Relaxed surfaces of CuAlS2 (I-42d)

Miller indices refer to the conventional cell with roughly a = 5.3 Å, c = 10.4 Å. A slab's termination, or an adsorbate's site, needn't be the most stable one. Unless it was free, the lattice is the bulk crystal's, which may come from another functional.

A (001) slab (6 Al, 6 Cu and 12 S atoms), relaxed in r2SCAN:
24
Lattice="5.2953 0 0 0 5.2953 0 0 0 29.8524" pbc="T T F"
S 1.672 1.454 6.813
Al 2.318 0.432 8.528
Cu 0.429 2.185 8.461
S 1.327 4.027 9.649
S 4.043 1.314 9.699
Cu 2.638 2.642 10.961
Al 0.001 5.256 11.009
S 1.294 1.31 12.303
S 3.996 3.949 12.313
Al 0.001 2.628 13.616
Cu 2.644 5.284 13.619
S 3.972 1.342 14.926
S 1.324 3.919 14.926
Al 2.646 2.628 16.237
Cu 0.004 5.284 16.233
S 1.354 1.31 17.549
S 3.947 3.949 17.54
Al 2.647 5.256 18.843
Cu 0.01 2.642 18.892
S 3.9 1.314 20.153
S 1.32 4.027 20.203
Al 0.329 0.432 21.325
Cu 2.219 2.185 21.392
S 0.976 1.454 23.04
